Relaxed point defects in Lu3BiO6 (R-3)

Each is one defect in a periodic cell, named by the atoms that it adds and removes. Nearby atoms may have rearranged, and its site needn't be the most stable one. Unless it was free, the lattice is the bulk crystal's, which may come from another functional.

One O vacancy (Bi6Lu18O35, charge +2), loosely relaxed in r2SCAN:
59
Lattice="4.7541 -8.2343 0 -4.7541 -8.2343 0 0 0 -11.3044" pbc="T T T"
O -1.187 -12.64 -10.532
O 1.964 -11.186 -10.513
O -0.883 -9.113 -10.524
O 0.556 -1.374 -10.114
Lu 1.395 -3.606 -9.967
Lu 0.862 -7.635 -9.91
Lu -2.293 -5.163 -9.897
O 3.096 -7.972 -9.767
O -3.738 -6.895 -9.765
Bi -0.02 -10.973 -9.37
O 1.657 -5.692 -9.17
O -0.622 -3.868 -9.155
Lu 3.296 -10.058 -8.983
Lu -2.458 -8.535 -8.974
O -1.044 -6.808 -9.049
Lu -0.924 -14.256 -8.893
O 0.884 -12.882 -8.312
O -2.277 -10.768 -8.344
O 1.219 -9.265 -8.338
Bi 0.058 -5.443 -7.49
O -0.916 -14.614 -6.757
O 3.598 -9.955 -6.812
O -2.704 -8.423 -6.786
Lu 0.917 -13.193 -6.172
Lu -2.381 -10.695 -6.154
Lu 1.449 -9.146 -6.172
O 0.656 -7.064 -5.972
O -1.647 -5.275 -5.962
O 1.053 -4.22 -5.764
Bi 0.009 -0.038 -5.667
O -1.027 -12.326 -5.416
O 1.651 -11.234 -5.35
O -0.628 -9.497 -5.317
Lu -1.42 -7.389 -5.217
Lu 2.398 -5.866 -5.087
Lu -0.904 -3.321 -5.133
O 2.654 -8.174 -4.518
O -3.546 -6.556 -4.528
O 0.858 -1.853 -4.508
Bi -0.014 -11.063 -3.837
O -1.141 -7.228 -3.037
O -0.939 -3.556 -2.968
O 2.545 -5.872 -2.81
Lu -3.074 -6.374 -2.45
Lu 2.294 -8.092 -2.404
Lu 0.82 -2.104 -2.347
O -1.732 -10.693 -2.188
O 0.965 -9.738 -2.149
O 0.633 -12.716 -2.009
Bi 0.104 -5.48 -1.953
O -3.166 -8.363 -1.553
O 3.678 -9.485 -1.483
Lu -1.445 -12.651 -1.356
Lu -0.924 -8.813 -1.367
Lu 2.309 -11.346 -1.347
O 0.829 -7.344 -0.789
O -1.81 -5.327 -0.781
O 1.147 -3.812 -0.828
Bi -0.105 -16.208 -0.04

One Lu vacancy (Bi6Lu17O36, charge -3), relaxed in r2SCAN:
59
Lattice="4.7541 -8.2343 0 -4.7541 -8.2343 0 0 0 -11.3044" pbc="T T T"
Bi -0.056 -16.276 -11.107
O -1.216 -12.313 -10.779
O 1.914 -11.286 -10.551
O -0.889 -9.11 -10.499
O 2.836 -8.466 -10.131
Lu 1.486 -3.649 -10.011
Lu 0.885 -7.694 -9.944
Lu -2.341 -5.234 -9.86
O 0.594 -1.535 -9.794
O -3.561 -6.97 -9.64
O 1.533 -5.727 -9.397
Bi -0.03 -11.124 -9.337
O -0.617 -3.957 -9.232
Lu 3.237 -10.205 -8.965
Lu -2.412 -8.595 -8.877
O -1.013 -6.86 -8.916
O 1.168 -9.276 -8.267
O 1.282 -12.603 -8.185
O -2.198 -10.85 -8.244
Bi 0.137 -5.447 -7.647
O 3.601 -9.928 -6.796
O -2.724 -8.411 -6.715
O -0.795 -14.588 -6.516
Lu 0.913 -13.167 -6.179
Lu 1.475 -9.109 -6.176
Lu -2.352 -10.658 -6.097
O 0.69 -7.034 -6.009
O -1.606 -5.26 -5.963
O 1.076 -4.158 -5.85
Bi -0.011 -16.413 -5.613
O 1.693 -11.203 -5.351
O -0.599 -9.399 -5.431
O -0.998 -12.244 -5.296
Lu -1.398 -7.323 -5.203
Lu -0.869 -3.316 -5.175
Lu 2.35 -5.804 -5.149
O -3.484 -6.556 -4.513
O 0.902 -1.904 -4.474
O 2.643 -8.109 -4.449
Bi 0.059 -10.898 -3.796
O -1.159 -7.268 -3.043
O 2.02 -5.657 -3.018
O -0.959 -3.571 -3.028
Lu -3.318 -6.398 -2.369
O 0.664 -12.517 -2.266
O -1.686 -10.71 -2.256
Lu 2.417 -7.921 -2.306
Lu 0.846 -2.11 -2.332
O 1.032 -9.653 -2.044
Bi -0.033 -5.484 -1.941
O -0.643 -14.854 -1.687
Lu -1.429 -12.78 -1.498
O 3.722 -9.531 -1.535
O -3.102 -8.447 -1.531
Lu 2.325 -11.281 -1.357
Lu -0.93 -8.816 -1.348
O 1.105 -3.789 -0.861
O 0.772 -7.306 -0.807
O -2.068 -5.358 -0.769

One Lu vacancy (Bi6Lu17O36, charge -2, atomic moments summing to 0.9 μB), loosely relaxed in r2SCAN:
59
Lattice="4.7541 -8.2343 0 -4.7541 -8.2343 0 0 0 -11.3044" pbc="T T T"
Bi -0.053 -16.348 -11.195
O -1.209 -12.281 -10.747
O 1.918 -11.268 -10.541
O -0.857 -9.122 -10.481
O 2.88 -8.402 -10.166
Lu 1.482 -3.667 -9.999
Lu 0.883 -7.665 -9.937
O -3.532 -7.006 -9.882
Lu -2.32 -5.21 -9.895
O 0.589 -1.523 -9.85
Bi -0.028 -11.132 -9.309
O 1.521 -5.715 -9.347
O -0.624 -3.931 -9.204
Lu 3.24 -10.177 -8.968
O -1.051 -6.848 -8.955
Lu -2.408 -8.602 -8.914
O -2.217 -10.823 -8.273
O 1.223 -9.229 -8.292
O 1.252 -12.7 -8.214
Bi 0.093 -5.451 -7.612
O 3.604 -9.929 -6.801
O -2.735 -8.391 -6.746
O -0.806 -14.596 -6.514
Lu 0.903 -13.179 -6.175
Lu 1.471 -9.098 -6.178
Lu -2.361 -10.655 -6.116
O 0.67 -7.032 -5.973
O -1.625 -5.261 -5.917
O 1.064 -4.161 -5.864
Bi -0.015 -16.419 -5.614
O 1.677 -11.196 -5.364
O -0.61 -9.409 -5.441
O -1.007 -12.239 -5.296
Lu -1.425 -7.339 -5.188
Lu -0.882 -3.302 -5.174
Lu 2.355 -5.807 -5.147
O -3.514 -6.562 -4.483
O 0.923 -1.904 -4.474
O 2.642 -8.126 -4.44
Bi 0.047 -10.901 -3.817
O -1.225 -7.312 -3.011
O 2.117 -5.696 -2.991
O -0.951 -3.503 -3.013
Lu -3.295 -6.395 -2.352
O 0.656 -12.538 -2.263
Lu 2.406 -7.914 -2.303
Lu 0.855 -2.141 -2.344
O -1.692 -10.708 -2.237
O 1.043 -9.639 -2.036
Bi -0.018 -5.486 -1.992
O -0.62 -14.891 -1.523
Lu -1.419 -12.771 -1.459
O 3.75 -9.511 -1.485
Lu 2.314 -11.289 -1.357
O -3.14 -8.454 -1.438
Lu -0.916 -8.83 -1.326
O 1.11 -3.842 -0.87
O 0.749 -7.272 -0.814
O -2.001 -5.311 -0.81

One Bi vacancy (Bi5Lu18O36, charge -3), loosely relaxed in r2SCAN:
59
Lattice="4.7541 -8.2343 0 -4.7541 -8.2343 0 0 0 -11.3044" pbc="T T T"
O -1.174 -12.695 -10.55
O 2.069 -11.141 -10.548
O -0.892 -9.104 -10.547
Lu 0.915 -7.679 -9.921
Lu -2.352 -5.183 -9.92
Lu 1.444 -3.604 -9.92
O 3.029 -8.014 -9.713
O -3.692 -6.849 -9.679
O 0.672 -1.609 -9.697
Bi 0.001 -10.979 -9.393
O -1.018 -6.797 -9.15
Lu -0.872 -14.42 -9.075
Lu 3.412 -10.016 -9.073
Lu -2.538 -8.513 -9.067
O 1.645 -5.72 -9.129
O -0.619 -3.954 -9.147
O 0.927 -12.767 -8.264
O -2.013 -10.88 -8.261
O 1.09 -9.278 -8.266
Bi -0.003 -5.489 -7.592
O -0.868 -14.611 -6.82
O 3.579 -9.916 -6.82
O -2.708 -8.412 -6.816
Lu 0.878 -13.158 -6.15
Lu 1.449 -9.129 -6.152
Lu -2.331 -10.647 -6.145
O 0.637 -7.054 -5.949
O -1.68 -5.263 -5.947
O 1.037 -4.155 -5.937
Bi 0 0 -5.654
O -1.04 -12.315 -5.369
O 1.676 -11.207 -5.365
O -0.638 -9.415 -5.358
Lu -1.45 -7.34 -5.155
Lu 2.327 -5.821 -5.159
Lu -0.882 -3.315 -5.156
O 2.707 -8.057 -4.49
O -3.579 -6.553 -4.485
O 0.862 -1.862 -4.486
Bi 0.004 -10.98 -3.715
O -1.096 -7.187 -3.041
O 2.008 -5.591 -3.044
O -0.936 -3.705 -3.043
O 0.619 -12.518 -2.16
O -1.647 -10.75 -2.179
O 1.015 -9.676 -2.154
Lu 2.533 -7.96 -2.238
Lu -3.417 -6.458 -2.232
Lu 0.867 -2.053 -2.231
Bi -0.006 -5.489 -1.914
O -0.678 -14.863 -1.611
O 3.688 -9.622 -1.623
O -3.031 -8.459 -1.598
Lu -1.443 -12.865 -1.388
Lu 2.351 -11.29 -1.383
Lu -0.916 -8.789 -1.387
O 0.89 -7.363 -0.759
O -2.076 -5.333 -0.755
O 1.177 -3.776 -0.757

One interstitial O atom (Bi6Lu18O37, charge -1, atomic moments summing to 0.9 μB), loosely relaxed in r2SCAN:
61
Lattice="4.7541 -8.2343 0 -4.7541 -8.2343 0 0 0 -11.3044" pbc="T T T"
O -1.134 -12.576 -10.495
O 1.95 -11.163 -10.493
O -0.813 -9.203 -10.496
O 2.991 -8.04 -10.137
O -3.705 -6.811 -10.128
O 0.71 -1.623 -10.136
Lu 0.832 -7.673 -9.922
Lu -2.309 -5.116 -9.924
Lu 1.477 -3.677 -9.923
Bi 0 -10.979 -9.302
O -1.123 -6.834 -9.113
O 1.721 -5.791 -9.098
O -0.599 -3.851 -9.1
Lu -0.808 -14.508 -8.862
Lu 3.457 -9.917 -8.861
Lu -2.653 -8.519 -8.862
O 0.911 -13.04 -8.284
O -2.238 -10.739 -8.284
O 1.328 -9.159 -8.283
O 4.752 -8.237 -8.154
Bi -0.001 -5.491 -7.529
O -0.944 -14.484 -6.667
O 3.507 -10.047 -6.668
O -2.561 -8.405 -6.67
Lu 0.888 -13.163 -6.098
Lu -2.335 -10.654 -6.099
Lu 1.447 -9.12 -6.1
O 0.623 -7.036 -5.935
O -1.651 -5.257 -5.937
O 1.03 -4.18 -5.931
Bi 0 -0.002 -5.914
O -1.046 -12.262 -5.299
O 1.636 -11.243 -5.296
O -0.591 -9.435 -5.293
Lu -1.43 -7.343 -5.126
Lu 2.321 -5.805 -5.125
Lu -0.891 -3.328 -5.128
O 2.644 -8.075 -4.513
O -3.557 -6.489 -4.513
O 0.912 -1.908 -4.516
Bi 0.005 -10.981 -3.746
O -1.222 -7.262 -2.97
O 2.143 -5.664 -2.969
O -0.921 -3.546 -2.97
Lu 2.394 -7.903 -2.392
Lu -3.289 -6.357 -2.391
Lu 0.894 -2.205 -2.392
O 0.653 -12.547 -2.114
O -1.684 -10.76 -2.126
O 1.036 -9.632 -2.101
Bi 0 -5.491 -1.938
O -0.615 -14.935 -1.588
O 3.733 -9.533 -1.596
O -3.115 -8.468 -1.578
Lu -1.413 -12.834 -1.337
Lu 2.316 -11.279 -1.334
Lu -0.899 -8.832 -1.338
O 0.771 -7.303 -0.781
O -1.956 -5.253 -0.778
O 1.187 -3.913 -0.782
Bi 4.752 -8.236 -0.106

One interstitial Lu atom (Bi6Lu19O36, charge +3), loosely relaxed in r2SCAN:
61
Lattice="4.7541 -8.2343 0 -4.7541 -8.2343 0 0 0 -11.3044" pbc="T T T"
O -1.22 -12.644 -10.64
O 2.046 -11.206 -10.636
O -0.82 -9.093 -10.641
Lu 0.958 -7.621 -9.926
Lu -2.328 -5.252 -9.924
Lu 1.367 -3.596 -9.929
Bi 0 -10.98 -9.567
O 3.164 -7.952 -9.477
O -3.712 -6.997 -9.459
O 0.553 -1.515 -9.489
O -0.962 -6.838 -9.166
O 1.647 -5.646 -9.155
O -0.689 -3.983 -9.153
Lu -0.974 -14.032 -9.027
Lu 3.13 -10.289 -9.031
Lu -2.154 -8.62 -9.031
O 0.863 -12.783 -8.362
O -1.999 -10.832 -8.363
O 1.13 -9.33 -8.365
Lu -0.001 -0.002 -7.846
Bi 0.001 -5.49 -7.517
O -0.791 -14.73 -6.829
O 3.643 -9.793 -6.833
O -2.851 -8.425 -6.838
Lu 0.915 -13.134 -6.2
Lu -2.328 -10.69 -6.205
Lu 1.414 -9.109 -6.204
O 0.644 -7.043 -5.966
O -1.667 -5.272 -5.97
O 1.025 -4.159 -5.957
O -1.025 -12.341 -5.451
O 1.694 -11.183 -5.439
O -0.668 -9.413 -5.445
Lu -1.411 -7.352 -5.161
Lu 2.318 -5.784 -5.162
Lu -0.905 -3.338 -5.161
Bi -0.002 -0.002 -4.954
O 2.611 -8.072 -4.474
O -3.533 -6.464 -4.475
O 0.922 -1.943 -4.474
Bi 0.001 -10.979 -3.824
O -1.175 -7.194 -3.021
O 2.059 -5.656 -3.023
O -0.887 -3.62 -3.018
Lu 2.37 -7.903 -2.318
Lu -3.275 -6.337 -2.318
Lu 0.905 -2.227 -2.315
O 0.626 -12.534 -2.234
O -1.661 -10.745 -2.239
O 1.037 -9.663 -2.224
Bi -0.001 -5.491 -1.885
O -0.614 -14.932 -1.56
Lu -1.442 -12.824 -1.464
Lu 2.319 -11.311 -1.459
O 3.728 -9.536 -1.546
Lu -0.876 -8.812 -1.464
O -3.112 -8.472 -1.539
O 0.915 -7.34 -0.756
O -2.062 -5.356 -0.753
O 1.148 -3.774 -0.758
Bi -0.002 -16.463 -0.042

One interstitial Lu atom (Bi6Lu19O36, charge +2, atomic moments summing to 0.8 μB), loosely relaxed in r2SCAN:
61
Lattice="4.7541 -8.2343 0 -4.7541 -8.2343 0 0 0 -11.3044" pbc="T T T"
Bi 0.001 -16.462 -11.273
O -1.224 -12.629 -10.647
O 2.033 -11.22 -10.642
O -0.809 -9.096 -10.645
Lu 0.956 -7.627 -9.942
Lu -2.334 -5.247 -9.94
Lu 1.373 -3.595 -9.947
Bi -0.001 -10.981 -9.565
O 3.171 -7.966 -9.43
O -3.728 -6.998 -9.408
O 0.56 -1.504 -9.442
O -0.969 -6.836 -9.216
O 1.65 -5.653 -9.205
O -0.684 -3.98 -9.21
Lu -0.96 -14.061 -9.034
Lu 3.149 -10.266 -9.039
Lu -2.188 -8.615 -9.034
O 0.88 -12.774 -8.376
O -2.002 -10.852 -8.377
O 1.114 -9.319 -8.381
Lu -4.753 -8.234 -7.62
Bi -0.001 -5.488 -7.562
O -0.847 -14.635 -6.872
O 3.592 -9.89 -6.879
O -2.742 -8.424 -6.876
Lu 0.906 -13.123 -6.21
Lu -2.313 -10.689 -6.213
Lu 1.407 -9.124 -6.216
O 0.622 -7.044 -6.024
O -1.657 -5.248 -6.025
O 1.039 -4.18 -6.008
O -1.026 -12.33 -5.423
O 1.686 -11.19 -5.415
O -0.658 -9.416 -5.424
Lu -1.425 -7.342 -5.204
Lu 2.319 -5.804 -5.205
Lu -0.89 -3.329 -5.204
Bi 4.752 -8.233 -4.619
O 2.517 -8.089 -4.511
O -3.494 -6.381 -4.516
O 0.975 -2.01 -4.513
Bi 0.002 -10.977 -3.823
O -1.199 -7.209 -3.043
O 2.084 -5.671 -3.045
O -0.886 -3.591 -3.04
Lu 2.395 -7.913 -2.323
Lu -3.295 -6.354 -2.325
Lu 0.9 -2.201 -2.321
O 0.621 -12.545 -2.227
O -1.668 -10.732 -2.228
O 1.05 -9.663 -2.207
Bi -0.001 -5.491 -1.939
O -0.628 -14.915 -1.484
Lu -1.446 -12.822 -1.466
Lu 2.32 -11.317 -1.458
O 3.723 -9.555 -1.472
Lu -0.872 -8.809 -1.461
O -3.092 -8.468 -1.469
O 0.919 -7.325 -0.781
O -2.052 -5.369 -0.779
O 1.134 -3.779 -0.785

One interstitial Bi atom (Bi7Lu18O36, charge +5), loosely relaxed in r2SCAN:
61
Lattice="4.7541 -8.2343 0 -4.7541 -8.2343 0 0 0 -11.3044" pbc="T T T"
O -1.172 -12.636 -10.666
O 2.024 -11.168 -10.658
O -0.848 -9.127 -10.664
Lu 0.952 -7.652 -9.941
Lu -2.35 -5.229 -9.935
Lu 1.398 -3.584 -9.943
Bi 0.002 -10.978 -9.544
O 3.164 -7.952 -9.528
O -3.713 -6.997 -9.492
O 0.554 -1.515 -9.519
O -0.963 -6.824 -9.201
O 1.638 -5.652 -9.207
O -0.676 -3.989 -9.196
Lu -0.978 -14.021 -9.039
Lu 3.128 -10.298 -9.034
Lu -2.144 -8.618 -9.03
O 0.892 -12.776 -8.34
O -2.009 -10.862 -8.336
O 1.114 -9.303 -8.339
Bi -4.751 -8.23 -7.717
Bi 0.006 -5.49 -7.585
O -0.889 -14.482 -6.801
O 3.482 -10.002 -6.798
O -2.593 -8.459 -6.797
Lu 0.902 -13.135 -6.187
Lu -2.323 -10.682 -6.186
Lu 1.421 -9.123 -6.186
O 0.634 -7.072 -5.986
O -1.682 -5.247 -5.994
O 1.054 -4.154 -5.961
O -0.978 -12.267 -5.197
O 1.608 -11.189 -5.176
O -0.622 -9.488 -5.192
Lu -1.391 -7.309 -5.146
Lu 2.272 -5.79 -5.143
Lu -0.882 -3.377 -5.146
Bi 0 -0.004 -4.853
O 2.614 -8.042 -4.499
O -3.509 -6.481 -4.502
O 0.892 -1.955 -4.498
Bi -0.002 -10.981 -3.815
O -1.158 -7.11 -2.983
O 1.978 -5.684 -2.983
O -0.825 -3.678 -2.978
O 0.603 -12.47 -2.434
O -1.599 -10.763 -2.442
O 0.986 -9.715 -2.426
Lu 2.374 -7.886 -2.336
Lu -3.263 -6.349 -2.337
Lu 0.888 -2.231 -2.333
Bi -0.001 -5.49 -1.802
O -0.607 -14.914 -1.595
O 3.703 -9.541 -1.591
O -3.1 -8.491 -1.591
Lu -1.455 -12.838 -1.479
Lu 2.333 -11.315 -1.472
Lu -0.881 -8.795 -1.478
O 0.906 -7.484 -0.795
O -2.184 -5.28 -0.789
O 1.273 -3.707 -0.793
Bi -4.753 -8.234 -0.037

One interstitial Bi atom (Bi7Lu18O36, charge +3), loosely relaxed in r2SCAN:
61
Lattice="4.7541 -8.2343 0 -4.7541 -8.2343 0 0 0 -11.3044" pbc="T T T"
O -1.154 -12.543 -10.552
O 1.931 -11.197 -10.553
O -0.775 -9.203 -10.552
O 3.133 -8.002 -10.038
Lu 0.872 -7.63 -9.985
O -3.747 -6.956 -10.02
Lu -2.29 -5.171 -9.983
Lu 1.419 -3.668 -9.981
O 0.602 -1.519 -10.03
Bi -0.001 -10.98 -9.347
O -1.053 -6.828 -9.236
O 1.683 -5.733 -9.214
O -0.632 -3.915 -9.207
Lu -0.911 -14.203 -9.093
Lu 3.246 -10.156 -9.092
Lu -2.336 -8.581 -9.096
O 0.916 -13.013 -8.391
O -2.223 -10.755 -8.388
O 1.305 -9.165 -8.386
Bi -0.001 -5.495 -7.548
Bi 0.002 -0.003 -7.095
O -0.997 -14.487 -6.881
O 3.529 -10.095 -6.88
O -2.529 -8.352 -6.889
Lu 0.911 -13.138 -6.203
Lu -2.325 -10.688 -6.201
Lu 1.415 -9.114 -6.199
O 0.625 -7.031 -5.972
O -1.645 -5.255 -5.99
O 1.024 -4.186 -5.975
O -1.023 -12.284 -5.415
O 1.645 -11.215 -5.397
O -0.624 -9.441 -5.406
Lu -1.414 -7.355 -5.186
Lu 2.325 -5.782 -5.187
Lu -0.909 -3.333 -5.186
O 2.532 -8.118 -4.495
O -3.53 -6.37 -4.504
O 0.998 -1.986 -4.505
Bi -4.753 -8.233 -4.288
Bi 0.001 -10.979 -3.836
O -1.306 -7.305 -3
O 2.224 -5.714 -3.001
O -0.916 -3.461 -2.998
Lu 2.335 -7.889 -2.288
Lu -3.245 -6.313 -2.294
Lu 0.91 -2.269 -2.295
O 0.634 -12.554 -2.172
O -1.685 -10.739 -2.172
O 1.052 -9.642 -2.155
Bi 0 -5.491 -2.039
O -0.602 -14.951 -1.362
Lu -1.418 -12.803 -1.406
Lu 2.291 -11.297 -1.405
O 3.747 -9.516 -1.374
Lu -0.871 -8.842 -1.405
O -3.133 -8.469 -1.352
O 0.773 -7.269 -0.836
O -1.929 -5.271 -0.835
O 1.154 -3.929 -0.834
Bi 4.751 -8.236 -0.046

One interstitial Bi atom (Bi7Lu18O36, charge +2, atomic moments summing to 0.9 μB), loosely relaxed in r2SCAN:
61
Lattice="4.7541 -8.2343 0 -4.7541 -8.2343 0 0 0 -11.3044" pbc="T T T"
O -1.167 -12.594 -10.573
O 1.981 -11.181 -10.574
O -0.813 -9.165 -10.574
Lu 0.885 -7.642 -9.97
Lu -2.31 -5.176 -9.972
Lu 1.422 -3.648 -9.971
O 3.097 -7.995 -9.911
O -3.721 -6.923 -9.895
O 0.617 -1.555 -9.904
Bi 0 -10.979 -9.393
O -1.038 -6.82 -9.223
O 1.672 -5.72 -9.199
O -0.637 -3.93 -9.201
Lu -0.913 -14.215 -9.083
Lu 3.256 -10.153 -9.081
Lu -2.342 -8.573 -9.084
O 0.899 -12.932 -8.368
O -2.144 -10.783 -8.367
O 1.241 -9.222 -8.368
Bi -0.004 -5.494 -7.58
Bi -4.751 -8.238 -7.086
O -0.989 -14.475 -6.871
O 3.514 -10.095 -6.872
O -2.521 -8.362 -6.879
Lu 0.904 -13.117 -6.191
Lu -2.303 -10.691 -6.192
Lu 1.398 -9.132 -6.193
O 0.63 -7.039 -5.998
O -1.655 -5.256 -6.006
O 1.029 -4.178 -5.993
O -1.03 -12.293 -5.397
O 1.655 -11.215 -5.381
O -0.63 -9.432 -5.386
Lu -1.398 -7.339 -5.193
Lu 2.303 -5.78 -5.194
Lu -0.904 -3.355 -5.195
O 2.525 -8.108 -4.509
O -3.515 -6.374 -4.514
O 0.989 -1.997 -4.516
Bi 4.753 -8.233 -4.3
Bi 0.003 -10.979 -3.809
O -1.241 -7.249 -3.017
O 2.144 -5.685 -3.02
O -0.9 -3.54 -3.018
Lu 2.342 -7.896 -2.307
Lu -3.256 -6.316 -2.306
Lu 0.914 -2.256 -2.306
O 0.637 -12.54 -2.182
O -1.671 -10.75 -2.188
O 1.038 -9.651 -2.166
Bi 0 -5.491 -1.992
O -0.619 -14.915 -1.484
O 3.72 -9.547 -1.496
O -3.096 -8.476 -1.477
Lu -1.422 -12.821 -1.414
Lu 2.31 -11.295 -1.412
Lu -0.884 -8.829 -1.415
O 0.815 -7.307 -0.813
O -1.98 -5.289 -0.812
O 1.166 -3.875 -0.813
Bi 0 -0.001 -0.043

O in place of one Lu atom (Bi6Lu17O37, charge +1), loosely relaxed in r2SCAN:
60
Lattice="4.7541 -8.2343 0 -4.7541 -8.2343 0 0 0 -11.3044" pbc="T T T"
Bi 4.708 -8.181 -11.249
O -1.255 -12.139 -10.752
O 1.882 -11.308 -10.475
O -0.795 -9.188 -10.406
O 2.966 -8.312 -10.2
O -3.526 -7.057 -10.099
Lu -2.304 -5.244 -9.984
Lu 1.431 -3.669 -10.003
Lu 0.921 -7.618 -9.932
O 0.568 -1.492 -9.923
Bi -0.116 -11.023 -9.33
O 1.514 -5.683 -9.296
O -0.708 -3.927 -9.127
Lu 3.247 -10.131 -8.971
O -1.068 -6.837 -8.998
Lu -2.433 -8.571 -8.912
O -2.259 -10.767 -8.308
O 1.296 -9.182 -8.312
O -0.427 -13.764 -8.183
O 0.988 -13.23 -8.145
Bi 0.077 -5.461 -7.591
O -0.629 -14.518 -6.911
O 3.652 -9.94 -6.8
O -2.723 -8.416 -6.734
Lu 1.48 -9.086 -6.174
Lu -2.323 -10.687 -6.146
Lu 1.004 -13.168 -5.927
O 0.682 -7.03 -5.93
O -1.601 -5.266 -5.844
O 1.084 -4.161 -5.791
Bi -4.721 -8.288 -5.669
O -0.596 -9.439 -5.45
O 1.702 -11.18 -5.356
O -0.979 -12.314 -5.267
Lu -1.404 -7.38 -5.152
Lu 2.357 -5.795 -5.098
Lu -0.869 -3.295 -5.149
O 2.706 -8.092 -4.466
O -3.586 -6.571 -4.456
O 0.877 -1.759 -4.531
Bi 0.036 -10.881 -3.778
O -1.304 -7.374 -2.971
O 2.163 -5.721 -2.975
O -0.941 -3.427 -2.984
Lu 0.845 -2.153 -2.353
O -1.715 -10.698 -2.257
Lu 2.392 -7.912 -2.313
Lu -3.301 -6.403 -2.321
O 0.646 -12.554 -2.237
O 1.043 -9.635 -2.026
Bi -0.018 -5.49 -2.023
O -0.622 -14.938 -1.367
Lu -1.431 -12.758 -1.432
O 3.771 -9.484 -1.401
Lu 2.299 -11.3 -1.327
Lu -0.914 -8.836 -1.293
O -3.193 -8.474 -1.342
O 1.083 -3.875 -0.887
O 0.719 -7.258 -0.814
O -1.963 -5.297 -0.823

O in place of one Lu atom (Bi6Lu17O37, charge +3), loosely relaxed in r2SCAN:
60
Lattice="4.7541 -8.2343 0 -4.7541 -8.2343 0 0 0 -11.3044" pbc="T T T"
Bi 4.719 -8.196 -11.273
O -1.28 -12.193 -10.696
O 1.986 -11.318 -10.432
O -0.766 -9.123 -10.373
O 3.003 -8.276 -10.164
O -3.487 -7.086 -10.128
Lu -2.359 -5.247 -9.966
Lu 1.451 -3.647 -9.955
Lu 0.955 -7.635 -9.894
O 0.568 -1.529 -9.925
Bi -0.097 -11.021 -9.336
O 1.472 -5.67 -9.009
Lu 3.263 -10.099 -8.938
Lu -2.445 -8.574 -8.907
O -1.058 -6.787 -8.863
O -0.719 -3.989 -8.881
O -2.204 -10.736 -8.335
O 1.319 -9.196 -8.319
O -0.495 -13.933 -8.169
O 0.861 -13.265 -8.182
Bi 0.004 -5.479 -7.553
O -0.64 -14.585 -6.85
O 3.657 -9.859 -6.757
O -2.759 -8.434 -6.719
Lu -2.291 -10.671 -6.179
Lu 1.482 -9.1 -6.182
O 0.633 -6.949 -6.144
O -1.558 -5.268 -6.111
O 1.005 -4.22 -6.121
Lu 0.962 -13.14 -5.972
Bi -4.697 -8.303 -5.61
O 1.719 -11.196 -5.376
O -0.59 -9.401 -5.438
O -1.028 -12.318 -5.322
Lu -1.427 -7.383 -5.153
Lu -0.873 -3.274 -5.176
Lu 2.356 -5.797 -5.137
O 0.906 -1.911 -4.573
O 2.591 -8 -4.535
O -3.463 -6.474 -4.495
Bi 0.026 -10.888 -3.737
O -1.267 -7.356 -2.979
O 2.147 -5.672 -3.011
O -0.939 -3.464 -3.014
Lu 0.861 -2.183 -2.352
Lu 2.377 -7.885 -2.327
Lu -3.281 -6.372 -2.323
O 0.645 -12.534 -2.21
O -1.694 -10.698 -2.23
O 1.041 -9.631 -2.059
Bi -0.01 -5.484 -1.981
O -0.618 -14.942 -1.383
Lu -1.43 -12.769 -1.41
O 3.77 -9.481 -1.429
O -3.189 -8.474 -1.372
Lu 2.322 -11.295 -1.326
Lu -0.906 -8.814 -1.287
O 0.767 -7.254 -0.768
O -1.969 -5.296 -0.793
O 1.078 -3.86 -0.83

O in place of one Lu atom (Bi6Lu17O37, charge -1), loosely relaxed in r2SCAN:
60
Lattice="4.7541 -8.2343 0 -4.7541 -8.2343 0 0 0 -11.3044" pbc="T T T"
Bi -0.012 -16.404 -11.21
O -1.146 -12.157 -10.72
O 1.966 -11.256 -10.493
O -0.763 -9.174 -10.447
O 1.46 -5.722 -10.337
O 3.017 -8.351 -10.131
O -3.503 -7.031 -10.043
Lu 1.526 -3.595 -9.979
Lu 0.911 -7.742 -9.943
Lu -2.227 -5.207 -9.911
O 0.638 -1.479 -9.907
Bi 0.028 -11.158 -9.229
O -0.532 -3.92 -9.175
O -0.973 -6.856 -9.037
Lu 3.293 -10.183 -8.928
Lu -2.349 -8.57 -8.918
O 1.919 -5.67 -8.91
O -2.194 -10.732 -8.27
O 1.316 -9.232 -8.28
O 1.361 -12.798 -8.204
Bi 0.019 -5.458 -7.484
O 3.649 -9.95 -6.78
O -2.672 -8.342 -6.748
O -0.775 -14.615 -6.493
Lu 0.937 -13.206 -6.166
Lu -2.336 -10.651 -6.114
Lu 1.505 -9.104 -6.147
O 0.681 -7.031 -5.926
O 1.071 -4.175 -5.887
O -1.594 -5.272 -5.808
Bi 0.023 -16.425 -5.617
O 1.701 -11.205 -5.366
O -0.58 -9.426 -5.381
O -0.992 -12.249 -5.344
Lu -1.41 -7.37 -5.113
Lu 2.396 -5.812 -5.132
Lu -0.862 -3.282 -5.126
O 0.959 -1.92 -4.468
O 2.692 -8.15 -4.434
O -3.514 -6.576 -4.431
Bi 0.063 -10.968 -3.81
O 2.217 -5.745 -2.953
O -0.929 -3.46 -2.96
O -1.263 -7.344 -2.936
Lu 2.417 -7.939 -2.303
Lu -3.262 -6.399 -2.305
Lu 0.881 -2.155 -2.341
O 0.66 -12.584 -2.183
O -1.676 -10.721 -2.239
O 1.083 -9.685 -2.073
Bi 0.038 -5.505 -1.947
Lu -1.416 -12.774 -1.382
O 3.8 -9.484 -1.373
O -0.589 -14.955 -1.344
Lu 2.326 -11.317 -1.328
Lu -0.876 -8.88 -1.31
O -3.16 -8.469 -1.322
O 0.747 -7.378 -0.874
O 1.137 -3.801 -0.895
O -1.93 -5.293 -0.814
